Relaxed structures: Cmcm NaAlF4(010) on Imma Zn2SnO4(100) [spinel (110)]

3 cells of NaAlF4(010) on 1 of Zn2SnO4(100), with [10-1] along [010]; the film is strained by −1.0% and −3.3% in the plane and +1.7% along its normal. The learned potential PET-MAD placed the film on the substrate, for up to three pairs of terminations. DFT then relaxed up to 6 Å on each side of the interface, with the rest of the substrate held and the rest of the film rigid, and the same atoms of each slab alone.

The interface (18 Al, 72 F, 18 Na, 64 O, 16 Sn and 32 Zn atoms), relaxed in r2SCAN+rVV10:
220
Lattice="6.236 0 0 0 8.6596 0 0 0 60.48" pbc="T T F"
O 4.678 8.449 7.138
O 1.559 8.485 7.181
Zn 4.679 6.546 7.343
Sn 0.044 0.073 8.416
Sn 3.076 0.074 8.414
O 0.079 2.069 8.648
O 3.04 2.07 8.648
O 3.232 6.504 8.561
O 6.124 6.5 8.561
Zn 1.561 5.753 8.93
Zn 4.679 2.835 9.008
O 1.56 8.603 9.936
O 4.678 8.624 9.892
Zn 1.561 2.143 10.002
O 1.56 4.321 10.22
O 4.676 4.372 10.22
Zn 4.676 6.604 10.165
Zn 4.676 1.171 11.531
O 0.1 2.283 11.594
O 3.015 2.283 11.595
Sn 3.12 4.318 11.613
Sn 6.234 4.318 11.611
O 3.209 6.367 11.596
O 6.143 6.367 11.595
Zn 1.559 7.493 11.566
O 1.559 4.324 12.994
O 4.677 4.335 12.994
Zn 1.559 2.165 13.091
Zn 4.677 6.495 13.091
O 1.559 0.006 13.188
O 4.677 8.654 13.188
Sn 0 0 14.587
Sn 3.118 0 14.587
O 0.106 2.038 14.587
O 3.013 2.038 14.587
Zn 4.677 3.108 14.587
Zn 1.559 5.552 14.587
O 3.224 6.622 14.587
O 6.13 6.622 14.587
O 1.559 0.006 15.986
O 4.677 8.654 15.986
Zn 1.559 2.165 16.084
Zn 4.677 6.495 16.084
O 1.559 4.324 16.18
O 4.677 4.335 16.18
Zn 4.677 1.222 17.58
O 0.106 2.292 17.58
O 3.013 2.292 17.58
Sn 0 4.33 17.58
Sn 3.118 4.33 17.58
O 3.224 6.368 17.58
O 6.13 6.368 17.58
Zn 1.559 7.438 17.58
O 1.559 4.324 18.979
O 4.677 4.335 18.979
Zn 1.559 2.165 19.076
Zn 4.677 6.495 19.076
O 1.559 0.006 19.173
O 4.677 8.654 19.173
Sn 0 0 20.572
Sn 3.118 0 20.572
O 0.106 2.038 20.572
O 3.013 2.038 20.572
Zn 4.677 3.108 20.572
Zn 1.559 5.552 20.572
O 3.224 6.622 20.572
O 6.13 6.622 20.572
O 1.559 0.006 21.971
O 4.677 8.654 21.971
Zn 1.559 2.165 22.068
Zn 4.677 6.495 22.068
O 1.559 4.324 22.165
O 4.677 4.335 22.165
Zn 4.677 1.222 23.564
O 0.106 2.292 23.564
O 3.013 2.292 23.564
Sn 0 4.33 23.564
Sn 3.118 4.33 23.564
O 3.224 6.368 23.564
O 6.13 6.368 23.564
Zn 1.559 7.438 23.564
O 1.559 4.324 24.963
O 4.677 4.335 24.963
Zn 1.559 2.165 25.06
Zn 4.677 6.495 25.06
O 1.559 0.006 25.157
O 4.677 8.654 25.157
Sn 6.234 0.005 26.541
Zn 4.674 3.131 26.546
Sn 3.118 8.652 26.536
O 0.103 2.038 26.566
O 3.02 2.027 26.562
Zn 1.566 5.513 26.58
O 3.222 6.627 26.551
O 6.135 6.633 26.578
O 1.56 0.035 27.929
O 4.673 0.03 27.947
Zn 1.582 2.2 28.062
O 1.561 4.275 28.162
O 4.654 4.266 28.151
Zn 4.68 6.535 28.17
Zn 1.537 7.155 29.115
Zn 4.642 1.477 29.268
O 3.187 6.394 29.469
O 6.15 6.362 29.535
O 0.138 2.18 29.629
Sn 6.201 4.339 29.565
O 2.949 2.227 29.665
Sn 3.134 4.4 29.665
O 4.7 4.144 30.864
O 1.522 4.274 30.912
Zn 1.483 2.3 31.059
Na 0.112 5.774 32.381
Na 4.239 3.121 32.846
F 1.981 2.014 32.909
F 6.188 7.948 33.114
F 0.114 3.586 33.241
F 4.227 0.901 33.315
F 4.391 5.301 33.254
F 2.096 6.411 33.267
Na 2.126 8.55 33.694
F 2.413 4.122 34.321
Al 5.268 0.004 34.407
Al 1.148 2.877 34.414
Al 3.231 5.76 34.422
F 0.209 1.371 34.509
F 4.029 7.381 34.594
F 2.279 2.043 35.584
F 0.145 7.843 35.646
F 4.311 5.064 35.725
F 4.422 0.75 35.832
F 0.226 3.594 35.78
F 2.137 6.281 35.78
F 2.223 8.602 36.881
Al 3.249 1.42 37.012
F 4.235 2.903 36.955
Al 5.309 4.318 37.016
F 0.075 5.765 37.034
Al 1.141 7.168 37.009
F 4.23 0.719 38.293
F 2.219 2.123 38.288
F 0.073 3.606 38.293
F 4.298 5.01 38.288
F 2.151 6.492 38.293
F 0.141 7.896 38.288
Na 0.108 1.42 38.7
Na 2.186 4.307 38.7
Na 4.265 7.193 38.7
Na 3.223 1.42 40.259
Na 5.302 4.306 40.259
Na 1.145 7.193 40.259
F 1.111 0.717 40.666
F 5.335 2.123 40.671
F 3.19 3.604 40.666
F 1.178 5.01 40.671
F 5.269 6.49 40.666
F 3.257 7.896 40.671
Al 0.108 1.419 41.946
Al 2.186 4.306 41.946
Al 4.265 7.192 41.946
F 1.147 2.863 41.995
F 3.226 5.749 41.995
F 5.304 8.636 41.995
F 1.151 0.696 43.23
F 5.31 2.138 43.24
F 3.23 3.583 43.23
F 1.152 5.024 43.24
F 5.309 6.469 43.23
F 3.231 7.911 43.24
F 3.225 1.42 44.472
Al 4.265 2.862 44.522
F 5.304 4.306 44.472
Al 0.108 5.749 44.522
F 1.147 7.193 44.472
Al 2.187 8.635 44.522
F 1.18 0.68 45.797
F 5.269 2.163 45.803
F 3.259 3.566 45.797
F 1.112 5.049 45.803
F 5.337 6.453 45.797
F 3.191 7.936 45.803
Na 1.147 2.864 46.21
Na 3.225 5.75 46.21
Na 5.304 8.637 46.21
Na 4.263 2.863 47.768
Na 0.105 5.75 47.768
Na 2.184 8.636 47.768
F 4.296 0.68 48.181
F 2.151 2.16 48.176
F 0.139 3.567 48.181
F 4.229 5.047 48.176
F 2.217 6.453 48.181
F 0.072 7.934 48.176
F 0.105 1.421 49.5
Al 1.149 2.861 49.453
F 2.183 4.308 49.5
Al 3.227 5.748 49.453
F 4.262 7.194 49.5
Al 5.306 8.635 49.453
F 2.205 2.128 50.725
F 4.283 5.014 50.725
F 0.126 7.901 50.725
F 4.285 0.687 50.766
F 0.127 3.574 50.766
F 2.206 6.46 50.766
F 4.27 2.861 51.976
F 0.112 5.747 51.976
F 2.191 8.634 51.976
Al 3.224 1.422 52.058
Al 5.303 4.308 52.058
Al 1.146 7.195 52.058
F 4.228 0.726 53.315
F 2.186 2.144 53.268
F 0.071 3.612 53.315
F 4.265 5.03 53.268
F 2.149 6.499 53.315
F 0.108 7.917 53.268
Na 0.092 1.433 53.356
Na 2.17 4.319 53.356
Na 4.249 7.206 53.356

The strained slab of Cmcm NaAlF4(010) alone (18 Al, 72 F and 18 Na atoms), relaxed in r2SCAN+rVV10:
108
Lattice="6.236 0 0 0 8.6596 0 0 0 33.6" pbc="T T F"
Na 2.153 0.031 6.668
F 2.127 2.212 6.695
Na 4.231 2.918 6.681
F 4.205 5.099 6.694
Na 0.071 5.807 6.66
F 0.05 7.988 6.694
F 4.243 0.745 6.801
F 0.088 3.635 6.802
F 2.164 6.517 6.802
Al 5.306 0.006 7.978
Al 1.149 2.893 7.979
Al 3.227 5.78 7.979
F 0.12 1.442 8.061
F 2.207 4.323 8.063
F 4.283 7.211 8.06
F 2.23 2.136 9.25
F 4.312 5.025 9.249
F 0.154 7.913 9.249
F 4.311 0.695 9.337
F 0.155 3.584 9.337
F 2.234 6.469 9.337
F 2.189 0.005 10.537
F 4.268 2.891 10.533
F 0.111 5.778 10.535
Al 3.236 1.442 10.587
Al 5.316 4.329 10.587
Al 1.158 7.215 10.587
F 4.236 0.744 11.866
F 2.225 2.148 11.861
F 0.079 3.631 11.866
F 4.304 5.034 11.861
F 2.158 6.517 11.866
F 0.147 7.921 11.861
Na 0.114 1.445 12.273
Na 2.192 4.331 12.273
Na 4.271 7.218 12.273
Na 3.229 1.444 13.832
Na 5.308 4.331 13.832
Na 1.151 7.218 13.832
F 1.118 0.742 14.239
F 5.342 2.148 14.244
F 3.196 3.628 14.239
F 1.185 5.035 14.244
F 5.275 6.515 14.239
F 3.263 7.921 14.244
Al 0.114 1.444 15.519
Al 2.193 4.33 15.519
Al 4.271 7.217 15.519
F 5.311 0.001 15.568
F 1.153 2.887 15.568
F 3.232 5.774 15.568
F 1.158 0.721 16.803
F 5.316 2.162 16.814
F 3.236 3.607 16.803
F 1.159 5.049 16.814
F 5.315 6.494 16.803
F 3.237 7.935 16.814
F 3.232 1.444 18.046
F 5.31 4.331 18.046
F 1.153 7.217 18.046
Al 2.193 0 18.096
Al 4.271 2.887 18.096
Al 0.114 5.773 18.096
F 1.186 0.704 19.371
F 5.276 2.187 19.376
F 3.265 3.591 19.371
F 1.118 5.074 19.376
F 5.343 6.477 19.371
F 3.197 7.96 19.376
Na 5.311 0.002 19.783
Na 1.153 2.888 19.783
Na 3.232 5.775 19.783
Na 2.19 0.001 21.342
Na 4.269 2.888 21.342
Na 0.112 5.774 21.342
F 2.157 2.185 21.749
F 4.236 5.072 21.749
F 0.078 7.958 21.749
F 4.303 0.705 21.754
F 0.145 3.591 21.754
F 2.224 6.478 21.754
Al 5.312 0 23.026
Al 1.155 2.886 23.026
Al 3.234 5.773 23.026
F 0.111 1.446 23.073
F 2.19 4.333 23.073
F 4.268 7.219 23.073
F 4.291 0.712 24.34
F 2.211 2.152 24.298
F 0.134 3.598 24.34
F 4.29 5.039 24.298
F 2.212 6.485 24.34
F 0.132 7.926 24.298
F 4.276 2.885 25.55
F 0.119 5.772 25.55
F 2.197 8.659 25.55
Al 3.231 1.446 25.632
Al 5.309 4.333 25.632
Al 1.152 7.219 25.632
F 2.193 2.168 26.841
F 4.271 5.055 26.841
F 0.114 7.941 26.841
F 4.234 0.75 26.888
Na 0.098 1.457 26.929
F 0.077 3.637 26.888
Na 2.177 4.344 26.929
F 2.156 6.524 26.888
Na 4.255 7.23 26.929

The interface (18 Al, 72 F, 18 Na, 64 O, 16 Sn and 32 Zn atoms), relaxed in r2SCAN+rVV10:
220
Lattice="6.236 0 0 0 8.6596 0 0 0 60.48" pbc="T T F"
O 6.038 6.796 7.223
O 0.669 1.798 7.417
Sn 0.138 8.655 7.856
Zn 0.736 5.498 8.012
O 4.754 8.602 9.015
Zn 1.648 1.905 9.099
O 1.516 4.312 9.14
O 1.656 8.512 9.119
O 4.718 4.628 9.208
Zn 4.628 6.718 9.308
Zn 4.685 1.179 10.517
O 3.034 2.311 10.451
Sn 3.134 4.346 10.503
O 0.119 2.265 10.57
Sn 6.201 4.283 10.622
O 6.176 6.345 10.653
O 3.19 6.373 10.653
Zn 1.556 7.447 10.68
O 1.583 4.298 11.952
O 4.642 4.304 11.995
Zn 1.571 2.182 12.084
Zn 4.68 6.451 12.131
O 1.563 0.047 12.218
O 4.673 8.648 12.187
Sn 0 0 13.585
Sn 3.118 0 13.585
O 0.106 2.038 13.585
O 3.013 2.038 13.585
Zn 4.677 3.108 13.585
Zn 1.559 5.552 13.585
O 3.224 6.622 13.585
O 6.13 6.622 13.585
O 1.559 0.006 14.984
O 4.677 8.654 14.984
Zn 1.559 2.165 15.081
Zn 4.677 6.495 15.081
O 1.559 4.324 15.178
O 4.677 4.335 15.178
Zn 4.677 1.222 16.577
O 0.106 2.292 16.577
O 3.013 2.292 16.577
Sn 0 4.33 16.577
Sn 3.118 4.33 16.577
O 3.224 6.368 16.577
O 6.13 6.368 16.577
Zn 1.559 7.438 16.577
O 1.559 4.324 17.976
O 4.677 4.335 17.976
Zn 1.559 2.165 18.073
Zn 4.677 6.495 18.073
O 1.559 0.006 18.17
O 4.677 8.654 18.17
Sn 0 0 19.569
Sn 3.118 0 19.569
O 0.106 2.038 19.569
O 3.013 2.038 19.569
Zn 4.677 3.108 19.569
Zn 1.559 5.552 19.569
O 3.224 6.622 19.569
O 6.13 6.622 19.569
O 1.559 0.006 20.968
O 4.677 8.654 20.968
Zn 1.559 2.165 21.065
Zn 4.677 6.495 21.065
O 1.559 4.324 21.162
O 4.677 4.335 21.162
Zn 4.677 1.222 22.562
O 0.106 2.292 22.562
O 3.013 2.292 22.562
Sn 0 4.33 22.562
Sn 3.118 4.33 22.562
O 3.224 6.368 22.562
O 6.13 6.368 22.562
Zn 1.559 7.438 22.562
O 1.559 4.324 23.961
O 4.677 4.335 23.961
Zn 1.559 2.165 24.058
Zn 4.677 6.495 24.058
O 1.559 0.006 24.155
O 4.677 8.654 24.155
Sn 0 0 25.554
Sn 3.118 0 25.554
O 0.106 2.038 25.554
O 3.013 2.038 25.554
Zn 4.677 3.108 25.554
Zn 1.559 5.552 25.554
O 3.224 6.622 25.554
O 6.13 6.622 25.554
O 1.555 0.013 26.941
O 4.681 8.628 26.938
Zn 1.564 2.194 27.024
Zn 4.673 6.445 27.006
O 1.539 4.338 27.146
O 4.695 4.338 27.181
Zn 4.698 1.21 28.517
O 3.041 2.298 28.5
O 3.195 6.377 28.492
O 0.113 2.28 28.56
Sn 0.019 4.313 28.6
Sn 3.096 4.344 28.556
O 6.119 6.355 28.623
Zn 1.528 7.476 28.56
Zn 1.568 2.014 29.926
O 1.573 4.197 29.947
Zn 4.683 6.75 29.876
O 4.68 4.3 29.963
O 4.722 0.159 30.134
O 1.432 8.657 30.121
Sn 3.063 8.599 31.238
Zn 4.242 3.099 31.323
O 3.63 6.747 31.466
O 2.823 1.909 31.567
Na 1.831 5.351 32.096
Na 5.904 8.29 32.135
F 5.638 2.073 32.888
F 1.625 7.756 32.895
F 3.927 4.379 32.957
F 5.839 6.095 33.225
F 3.804 0.214 33.355
F 1.466 3.515 33.356
Na 3.412 2.448 33.988
F 1.52 1.072 34.26
Al 0.414 2.534 34.303
Al 4.669 5.367 34.267
F 3.382 6.611 34.316
Al 2.504 8.158 34.375
F 5.609 3.908 34.709
F 5.509 1.584 35.441
F 3.418 4.511 35.496
F 1.328 7.489 35.527
F 5.419 6.13 35.729
F 3.422 0.186 35.753
F 1.418 2.957 35.777
F 3.595 2.463 36.834
F 1.419 5.323 36.804
Al 4.583 0.99 36.918
Al 2.485 3.89 36.903
Al 0.388 6.774 36.906
F 5.651 8.259 36.923
F 3.568 0.303 38.188
F 5.579 1.707 38.194
F 1.489 3.19 38.188
F 3.5 4.594 38.194
F 5.647 6.076 38.188
F 1.422 7.48 38.194
Na 1.456 1.006 38.601
Na 5.614 3.893 38.601
Na 3.535 6.779 38.601
Na 4.572 1.006 40.159
Na 2.493 3.893 40.159
Na 0.415 6.78 40.159
F 0.448 0.303 40.572
F 2.46 1.709 40.567
F 4.606 3.189 40.572
F 0.382 4.596 40.567
F 2.527 6.076 40.572
F 4.539 7.482 40.567
Al 1.457 1.007 41.847
Al 5.614 3.894 41.847
Al 3.535 6.78 41.847
F 0.417 2.45 41.896
F 4.575 5.337 41.896
F 2.496 8.223 41.896
F 0.422 0.289 43.141
F 2.5 1.73 43.131
F 4.58 3.175 43.141
F 0.421 4.617 43.131
F 2.501 6.062 43.141
F 4.579 7.503 43.131
F 4.574 1.007 44.373
Al 3.535 2.451 44.423
F 2.496 3.893 44.373
Al 1.457 5.337 44.423
F 0.417 6.78 44.373
Al 5.614 8.224 44.423
F 0.382 0.264 45.704
F 2.529 1.747 45.698
F 4.54 3.15 45.704
F 0.45 4.633 45.698
F 2.461 6.037 45.704
F 4.607 7.52 45.698
Na 0.417 2.449 46.111
Na 4.574 5.336 46.111
Na 2.496 8.223 46.111
Na 3.533 2.45 47.669
Na 1.454 5.336 47.669
Na 5.611 8.223 47.669
F 3.5 0.266 48.076
F 5.645 1.746 48.082
F 1.421 3.152 48.076
F 3.566 4.633 48.082
F 5.578 6.039 48.076
F 1.488 7.519 48.082
F 1.454 1.005 49.401
Al 0.419 2.451 49.354
F 5.611 3.892 49.401
Al 4.576 5.338 49.354
F 3.532 6.778 49.401
Al 2.498 8.224 49.354
F 3.554 0.298 50.625
F 1.475 3.185 50.625
F 5.632 6.072 50.625
F 5.634 1.739 50.667
F 3.555 4.626 50.667
F 1.476 7.512 50.667
F 3.54 2.452 51.877
F 1.461 5.339 51.877
F 5.619 8.225 51.877
Al 4.573 1.005 51.959
Al 2.495 3.891 51.959
Al 0.416 6.778 51.959
F 3.535 0.282 53.169
F 5.577 1.701 53.215
F 1.457 3.169 53.169
F 3.498 4.587 53.215
F 5.614 6.056 53.169
F 1.42 7.474 53.215
Na 1.44 0.994 53.256
Na 5.598 3.88 53.256
Na 3.519 6.767 53.256
